Relaxed structures: amorphous Si77Al23 oxynitride with 20% N

A learned potential made each cell by melting and quenching, and DFT then relaxed it at 0 K.

A cell of the glass, with its volume free (Al9N13O52Si29), relaxed in r2SCAN+rVV10:
103
Lattice="11.0817 0 0 0 11.0817 0 0 0 11.0817" pbc="T T T"
O 3.409 6.916 0.134
Si 1.743 1.548 0.386
O 7.333 3.894 0.667
Si 5.727 3.435 0.759
Si 9.223 9.476 0.775
O 10.329 10.629 0.786
O 3.318 1.214 0.898
O 4.713 4.678 0.858
O 9.91 8.044 0.868
N 2.799 9.363 0.942
Al 4.086 10.693 0.907
N 5.867 10.554 0.978
Si 10.661 6.641 1.131
O 9.014 1.712 1.182
Si 2.809 7.717 1.392
Si 10.344 0.95 1.672
N 0.726 1.845 1.681
O 9.729 5.563 1.842
O 1.07 7.001 1.859
O 8.246 9.703 2.042
O 5.629 2.495 2.087
Al 8.155 4.881 2.186
Si 6.821 10.391 2.287
O 7.056 6.195 2.556
N 3.312 6.906 2.785
O 1.602 4.566 2.986
O 10.041 0.362 3.19
O 7.365 0.816 3.189
Al 1.55 2.802 3.157
O 7.825 3.461 3.238
Si 1.816 6.133 3.205
Si 6.687 2.389 3.257
O 3.188 2.149 3.415
O 6.183 9.596 3.516
Si 7.23 6.442 4.147
Si 8.804 0.544 4.16
Al 4.252 6.984 4.338
O 8.603 5.557 4.394
O 0.608 2.31 4.533
O 1.224 6.838 4.542
Si 4.082 1.578 4.576
O 5.757 2.34 4.648
O 7.769 7.901 4.645
O 4.309 11.069 4.686
Si 7.063 9.3 4.873
N 5.793 6.1 4.956
O 8.295 10.374 5.022
O 9.088 1.816 5.093
N 3.449 8.462 5.253
Si 10.533 2.518 5.569
N 3.349 5.916 5.713
Si 2.28 7.241 5.792
Si 4.323 9.774 5.77
O 10.281 4.068 5.872
Si 9.014 5.054 5.873
O 3.515 2.065 5.961
O 5.944 9.432 6.004
Al 6.571 3.075 6.278
Si 4.872 5.692 6.361
O 7.725 4.301 6.461
O 9.389 6.401 6.677
O 5.075 3.974 6.836
O 10.773 1.719 6.999
O 6.978 1.632 7.058
O 1.389 7.575 7.06
Si 3.858 2.831 7.298
O 3.96 10.34 7.26
O 0.442 10.287 7.447
Si 10.404 0.28 7.549
O 5.245 6.607 7.645
O 2.548 3.619 7.691
Al 0.683 8.675 8.125
N 8.916 10.972 8.111
Si 9.054 6.88 8.169
Si 7.519 0.944 8.414
N 4.324 1.717 8.446
Si 4.69 0.024 8.481
N 7.612 7.685 8.467
O 10.035 8.229 8.501
Al 8.513 9.284 8.775
Si 6.031 7.233 8.937
N 6.351 10.871 8.88
O 0.678 4.495 8.982
O 9.309 5.605 9.11
Si 2.162 3.955 9.22
O 7.947 1.998 9.543
O 1.64 8.895 9.535
O 3.336 4.984 9.642
O 5.457 8.51 9.75
Si 10.528 4.914 9.913
O 5.752 6.03 10.042
N 3.814 10.911 10.01
Si 3.87 1.729 10.148
N 2.353 2.614 10.263
Al 6.326 9.867 10.412
O 8.196 9.547 10.547
Si 2.284 9.995 10.454
O 1.293 0.206 10.627
O 5.256 2.454 10.668
O 9.978 3.663 10.693
Si 4.313 5.684 10.715
O 0.11 6.09 10.808
Al 8.56 2.75 10.95

A cell of the glass, with its volume free (Al8N12O50Si28), relaxed in r2SCAN+rVV10:
98
Lattice="10.7671 0 0 0 10.7671 0 0 0 10.7671" pbc="T T T"
Al 8.353 0.917 0.012
O 10.196 3.118 0.162
O 9.2 5.64 0.178
Si 5.345 7.335 0.171
O 6.669 0.347 0.388
O 0.297 8.332 0.37
Si 8.068 6.751 0.479
Si 9.821 4.419 1.04
Al 1.357 0.996 1.246
O 2.951 4.911 1.214
O 2.513 2.479 1.567
O 1.773 10.156 1.601
O 4.619 0.895 1.707
O 8.895 1.238 1.679
O 0.496 4.712 1.713
Al 3.53 6.479 1.822
Si 1.149 8.715 1.805
O 5.234 7.245 1.896
Si 1.893 4.011 2.044
O 2.267 7.605 1.97
O 7.796 7.039 2.066
Al 6.181 0.301 2.28
O 8.769 4.325 2.27
Si 3.837 1.973 2.528
O 6.688 9.411 2.512
O 0.443 1.508 2.709
Si 6.58 7.864 2.796
O 6.888 1.756 3.03
Si 9.567 1.451 3.087
O 0.114 8.648 3.08
N 4.674 3.329 3.228
O 2.95 1.15 3.676
N 1.999 3.764 3.729
O 3.544 5.925 3.658
Si 6.243 2.913 3.924
Si 8.917 4.265 3.905
O 9.645 2.797 4.046
O 5.168 0.077 4.137
Al 1.44 2.039 4.106
Si 3.553 4.282 4.16
O 9.501 0.336 4.271
O 6.445 7.434 4.357
O 1.952 9.845 4.382
N 7.331 4.152 4.535
O 9.94 5.346 4.562
N 4.018 8.558 4.613
Si 0.78 8.753 4.591
Si 3.551 10.255 4.554
Si 3.102 7.101 4.896
N 1.393 7.177 5.02
N 5.93 2.385 5.547
Si 5.324 7.817 5.511
O 0.951 1.182 5.606
Si 10.232 0.279 5.738
Si 5.408 0.797 5.654
O 3.83 4.198 5.715
Si 0.21 6.011 5.665
N 10.61 9.386 5.889
N 3.772 0.381 6.048
N 4.234 6.638 6.111
Si 6.926 3.636 6.188
O 6.661 0.028 6.332
O 1.035 4.942 6.497
O 10.001 6.916 6.606
Si 2.374 1.034 6.779
O 6.011 8.392 6.835
O 9.372 0.884 6.934
Si 4.455 5.146 6.907
O 8.213 3.231 7.046
O 6.037 4.734 7.003
O 2.515 2.564 7.147
Si 9.949 8.435 7.17
O 8.443 8.98 7.379
Si 6.964 9.589 7.353
Al 1.354 3.743 7.684
O 1.828 0.027 7.848
Si 9.122 2.194 7.945
N 10.632 2.838 8.271
O 3.711 5.031 8.313
N 10.63 8.507 8.741
O 6.606 10.123 8.808
O 8.303 1.803 9.278
Al 2.497 0.029 9.472
O 1.731 3.887 9.539
O 1.581 6.485 9.555
Si 1.265 8.017 9.611
O 4.245 0.329 9.671
Si 0.576 2.65 9.791
Al 2.847 5.325 9.832
O 2.428 9.059 9.778
Si 9.778 8.967 10.147
Si 5.621 10.393 10.061
N 1.305 1.229 10.271
O 9.519 10.464 10.441
O 8.486 8.103 10.499
O 6.622 6.425 10.562
O 5.357 8.876 10.626
O 3.986 6.545 10.685

A cell of the glass, with its volume free (Al9N13O50Si28), relaxed in r2SCAN+rVV10:
100
Lattice="11.0342 0 0 0 11.0342 0 0 0 11.0342" pbc="T T T"
Al 9.766 8.395 0.049
N 6.113 3.729 0.25
Si 4.61 6.614 0.192
O 1.465 0.493 0.395
Si 4.387 3.856 0.44
Si 0.851 10.001 0.441
N 10.538 6.714 0.565
O 7.784 8.508 0.688
Si 2.712 1.485 0.888
O 2.11 9.04 0.942
Al 3.898 9.664 1.298
O 8.428 2.854 1.351
N 3.856 0.461 1.488
O 10.535 9.412 1.521
O 3.714 6.743 1.641
Si 6.861 3.156 1.696
N 5.699 9.844 1.833
O 4.219 4.084 2.018
O 6.261 1.701 2.075
O 1.888 2.32 2.109
Si 10.572 6.112 2.111
Si 6.8 8.618 2.085
N 10.692 4.337 2.215
O 10.473 1.567 2.324
Si 5.345 0.41 2.368
Si 9.608 2.93 2.415
O 6.184 7.132 2.393
Al 2.42 7.764 2.395
O 0.664 7.461 2.745
Si 1.137 3.687 2.752
O 6.928 4.297 2.812
O 1.985 4.984 2.875
O 9.232 6.579 2.856
Al 3.647 5.444 3.004
O 3.277 9.257 3.028
Si 10.92 8.995 3.134
Al 0.876 1.108 3.23
O 7.924 8.909 3.211
Al 6.496 5.783 3.533
N 0.872 10.313 3.468
O 5.16 0.445 4.016
O 9.185 3.045 4.011
O 2.929 6.977 3.962
Si 8.642 7.648 3.964
O 0.778 2.735 4.156
Si 2.407 10.091 4.159
O 2.666 0.716 4.289
O 4.903 5.21 4.314
N 10.06 8.462 4.51
N 7.539 6.655 4.749
Si 4.14 1.139 5.066
Si 10.403 3.126 5.068
O 4.471 2.714 5.175
Si 4.238 4.266 5.538
O 2.679 4.575 5.506
Si 2.734 7.547 5.471
O 10.795 4.585 5.554
N 2.495 9.225 5.605
O 10.318 1.909 6.129
O 1.294 6.851 6.088
Al 10.713 7.756 6.051
Si 7.833 6.163 6.309
O 4.069 7.132 6.25
O 7.79 4.511 6.421
Al 1.247 5.012 6.358
O 3.945 0.478 6.494
N 9.272 6.872 6.815
O 4.846 4.765 6.964
Al 2.903 10.279 7.16
Si 5.019 6.35 7.3
O 6.585 6.714 7.251
Si 9.789 1.477 7.628
O 8.279 2.127 7.741
O 10.783 8.571 7.703
Si 8.117 3.754 7.823
O 1.235 4.259 7.904
O 1.386 10.646 7.919
O 9.804 10.929 7.922
O 9.608 4.227 8.224
Si 9.696 7.378 8.342
O 3.78 9.544 8.462
Si 0.036 10.04 8.497
O 10.861 2.086 8.699
O 4.457 6.974 8.69
Si 0.03 3.697 8.782
O 7.011 4.315 8.863
O 10.681 6.336 9.081
Si 4.656 8.51 9.22
O 6.211 8.905 9.429
N 8.718 7.919 9.558
N 10.973 9.595 10.141
Si 7.213 7.907 10.245
O 0.052 4.186 10.342
Si 7.017 4.895 10.391
Si 10.181 5.549 10.444
O 8.606 5.115 10.692
O 3.951 5.227 10.677
N 6.284 6.475 10.666
O 4.225 8.226 10.834
O 3.365 2.65 10.987

A cell of the glass, with its volume free (Al8N12O50Si28), relaxed in r2SCAN+rVV10:
98
Lattice="10.7051 0 0 0 10.7051 0 0 0 10.7051" pbc="T T T"
Al 6.438 2.021 0.107
O 4.8 2.801 0.074
O 2.605 3.542 0.068
O 4.504 8.11 0.224
Si 0.704 9.286 0.192
O 8.198 7.215 0.302
O 5.917 5.788 0.388
Al 1.592 5.11 0.548
O 8.626 4.639 0.581
O 3.093 5.978 0.664
Si 4.555 6.634 0.858
O 2.08 10.017 0.878
Al 9.784 7.061 0.991
Si 3.516 2.712 1.439
O 10.509 8.638 1.389
O 8.26 9.814 1.525
Si 6.867 10.603 1.466
N 7.204 1.544 1.668
Al 0.054 2.261 1.72
O 0.521 4.156 1.663
O 2.03 1.894 1.79
O 4.427 1.506 2.064
Si 1.809 0.27 2.233
Si 9.692 4.621 2.203
O 5.632 9.964 2.331
N 0.146 0.422 2.372
O 3.806 3.962 2.403
O 4.741 6.559 2.473
Si 9.509 10.045 2.585
N 9.627 6.23 2.675
N 9.332 3.084 2.769
Si 4.573 0.252 3.089
Si 8.002 2.078 3.06
O 2.998 10.492 3.237
Si 4.07 5.322 3.255
O 8.592 0.6 3.693
O 1.009 7.711 3.669
O 2.609 5.71 3.836
Si 10.083 7.42 3.871
N 9.38 8.961 3.881
O 6.821 2.736 3.979
O 5.266 0.605 4.495
O 5.107 5.055 4.454
Si 2.214 7.113 4.543
O 3.566 7.953 4.822
Si 6.09 1.863 5.153
Al 9.05 10.251 5.178
O 9.843 6.864 5.388
O 10.502 0.148 5.933
Si 4.916 4.446 5.916
O 7.403 1.48 5.998
N 4.899 2.746 5.964
O 1.654 6.965 6.06
O 5.532 8.816 6.214
Si 3.96 8.395 6.351
N 2.248 1.563 6.457
N 3.334 4.533 6.62
Si 0.185 6.543 6.564
O 7.955 9.787 6.623
Si 0.579 1.318 6.694
O 10.251 2.566 6.652
O 8.425 4.643 6.733
O 0.298 4.945 6.724
Si 3.358 2.78 6.777
O 2.978 9.55 6.83
O 5.949 5.166 6.898
O 7.536 7.213 7.047
Si 6.848 8.657 7.13
Si 9.827 3.996 7.233
Si 7.367 5.651 7.434
O 4 7.118 7.413
Al 7.636 0.721 7.501
Al 2.73 0.218 7.864
Si 3.363 5.702 7.867
O 10.555 7.22 7.997
O 6.081 0.888 8.245
O 0.844 0.849 8.363
O 3.536 2.509 8.438
O 8.968 0.971 8.517
O 1.983 5.902 8.668
O 6.389 9.063 8.653
O 9.741 4.004 8.839
O 7.472 5.556 9.035
O 4.263 4.955 9.067
Si 5.52 10.386 9.147
Si 0.883 6.96 9.27
N 3.855 10.411 9.263
Si 10.238 0.955 9.471
Si 3.834 3.528 9.643
O 7.484 2.919 9.807
N 1.59 8.427 9.762
Si 8.999 3.366 10.124
O 10.354 10.273 10.243
Al 3.223 9.072 10.29
O 6.232 0.142 10.619
Si 7.449 5.889 10.601
N 0.267 6.194 10.621
N 10.118 2.189 10.655

A cell of the glass, with its volume free (Al9N13O52Si29), relaxed in r2SCAN+rVV10:
103
Lattice="11.0128 0 0 0 11.0128 0 0 0 11.0128" pbc="T T T"
Al 8.269 10.546 0.029
O 2.967 3.718 0.144
O 9.143 4.388 0.252
Si 5.743 1.067 0.366
Al 5.676 6.329 0.386
N 4.357 7.687 0.435
O 3.101 10.382 0.482
Si 0.368 6.569 1.173
O 6.145 2.359 1.306
O 7.232 5.913 1.291
O 0.807 8.139 1.305
Al 4.181 9.356 1.284
Si 2.126 4.117 1.425
O 1.967 5.819 1.541
O 0.594 3.57 1.593
Si 8.688 5.126 1.613
O 5.435 10.8 1.621
O 8.106 10.776 1.766
O 4.86 5.724 1.887
N 10.058 6.07 2.059
Al 3.482 6.74 2.102
O 3.088 8.451 2.522
Si 1.441 8.65 2.729
Si 6.855 10.829 2.751
Si 6.537 2.8 2.891
N 2.626 3.401 2.883
Al 6.269 5.418 2.874
N 7.896 4.148 2.957
O 1.258 10.18 3.04
O 0.206 1.478 3.063
Si 0.93 2.916 3.09
O 9.191 8.357 3.446
O 6.794 1.294 3.503
N 5.381 3.819 3.644
Al 10.244 6.996 3.684
O 0.922 7.518 3.743
N 6.606 9.48 3.789
O 3.341 5.831 3.892
Si 3.727 4.065 4.007
N 7.164 6.571 4
Si 0.82 0.349 4.058
Si 7.783 8.191 4.179
O 0.465 3.654 4.44
Si 8.181 5.25 4.465
O 4.52 8.049 4.573
O 2.069 1.108 4.745
O 9.645 5.769 4.769
O 4.383 10.701 4.859
Si 5.309 9.422 4.963
Si 3.849 6.755 5.214
O 10.86 10.726 5.175
N 3.029 3.724 5.612
O 7.508 4.472 5.713
O 4.975 5.739 5.696
Si 1.287 4.015 5.783
O 8.131 8.463 5.762
Al 3.11 0.27 5.865
O 0.932 5.56 6.045
O 0.289 8.341 6.184
O 2.775 7.197 6.322
Si 6.124 4.881 6.407
O 5.8 9.196 6.505
Si 0.451 9.962 6.519
Si 1.161 7.058 6.632
O 2.056 10.157 6.605
O 5.449 3.479 6.849
Si 3.892 3.081 6.948
Si 7.379 9.283 6.928
O 0.868 3.061 7.01
O 3.885 1.384 7.149
O 7.721 10.843 7.085
O 9.4 2.292 7.744
O 6.351 5.857 7.663
N 10.623 10.626 7.819
Al 9.017 0.593 7.862
Si 10.814 2.889 8.238
O 0.71 6.937 8.171
O 7.733 8.521 8.295
N 3.42 3.199 8.606
Si 3.67 1.543 8.947
N 10.713 4.451 8.966
O 2.68 0.321 9.09
O 7.79 4.401 9.174
Si 6.493 5.371 9.172
Si 0.876 5.74 9.226
O 0.425 1.804 9.304
Si 10.909 0.242 9.361
N 2.598 5.73 9.433
O 2.559 8.752 9.421
O 9.142 6.562 9.511
Si 9.237 4.934 9.73
Si 8.095 7.784 9.658
O 9.311 0.331 9.812
Si 3.603 4.414 9.806
O 6.73 6.86 9.966
Al 3.284 7.341 9.996
N 5.16 4.995 10.106
Si 2.288 10.153 10.147
O 4.622 1.498 10.269
O 0.714 10.395 10.437
O 6.823 0.335 10.488
O 0.319 6.254 10.648
O 8.373 8.822 10.814

A cell of the glass, with its volume free (Al9N13O52Si29), relaxed in r2SCAN+rVV10:
103
Lattice="11.0026 0 0 0 11.0026 0 0 0 11.0026" pbc="T T T"
O 8.675 3.204 0.043
O 6.066 8.98 0.007
O 8.262 7.631 0.333
Si 9.629 10.652 0.396
Si 7.6 6.211 0.729
O 2.213 9.868 0.741
O 4.172 5.173 0.782
O 10.446 9.437 1.042
Si 4.64 3.426 1.114
O 1.468 4.369 1.107
O 6.196 3.356 1.185
N 4.095 8.027 1.229
Si 2.273 8.305 1.171
O 6.232 6.612 1.504
O 8.734 0.293 1.635
Al 7.864 3.423 1.563
Si 4.66 6.42 1.73
O 8.336 5.227 1.822
Al 5.523 9.377 1.838
O 5.091 0.043 2.287
Al 10.649 8.418 2.418
Si 1.068 3.867 2.544
O 4.041 3.391 2.637
O 9.954 6.903 2.624
N 1.499 7.998 2.606
O 10.511 4.211 2.678
O 1.226 2.267 2.847
Si 9.542 5.441 3.038
Si 8.845 0.124 3.246
O 4.228 5.998 3.21
O 7.909 3.19 3.26
N 6.641 9.41 3.283
Si 3.589 4.539 3.711
O 1.976 4.628 3.673
Si 5.913 10.956 3.708
N 9.833 1.376 3.85
N 9.388 9.536 3.811
O 0.753 10.752 3.79
Si 0.516 1.374 3.973
N 7.458 0.754 4.201
Si 2.007 8.204 4.188
O 3.097 9.427 4.289
Si 8.485 2.258 4.396
Si 7.752 8.828 4.448
O 7.649 7.258 4.463
O 9.195 5.169 4.556
Si 10.805 9.847 4.8
O 0.557 8.434 4.948
N 5.15 0.003 5.24
O 4.143 4.218 5.162
O 2.627 7.068 5.202
O 1.019 1.727 5.491
Al 7.967 5.905 5.478
Si 3.766 10.114 5.631
O 8.852 2.805 5.859
O 6.515 5.111 5.867
Al 6.837 0.159 6.115
N 7.652 9.463 6.065
O 10.815 10.542 6.245
Si 5.069 4.731 6.397
O 4.162 8.792 6.547
O 2.551 10.839 6.458
Si 1.091 0.539 6.624
Si 3.377 7.382 6.593
O 8.768 6.633 6.921
N 4.244 6.034 7.168
N 7.035 1.599 7.255
Al 8.042 8.192 7.277
Si 8.491 2.576 7.44
O 5.114 3.566 7.489
O 0.397 4.584 7.451
Al 9.923 5.516 7.931
O 2.441 7.396 8.032
O 0.786 0.924 8.125
Si 5.857 2.326 8.219
O 9.422 1.585 8.329
O 2.572 2.793 8.289
N 8.642 4.102 8.277
Si 1.38 3.91 8.525
Si 3.457 6.167 8.679
O 4.693 1.337 8.764
O 7.368 8.29 8.841
O 10.587 6.809 8.915
Si 10.774 1.583 9.21
N 2.344 5.124 9.331
Al 1.013 7.662 9.329
O 1.146 9.419 9.314
Si 3.37 1.965 9.482
O 6.581 2.971 9.519
O 0.404 3.048 9.573
O 4.534 6.912 9.713
Si 7.889 3.895 9.796
O 3.788 9.465 9.773
O 2.47 0.723 9.974
Si 2.305 10.158 10.135
Si 7.634 8.743 10.331
O 7.389 5.373 10.386
O 8.468 10.093 10.392
Si 4.576 8.305 10.508
O 10.521 0.709 10.567
N 3.688 2.926 10.846
O 1.835 7.383 10.915
Al 2.675 4.483 10.961
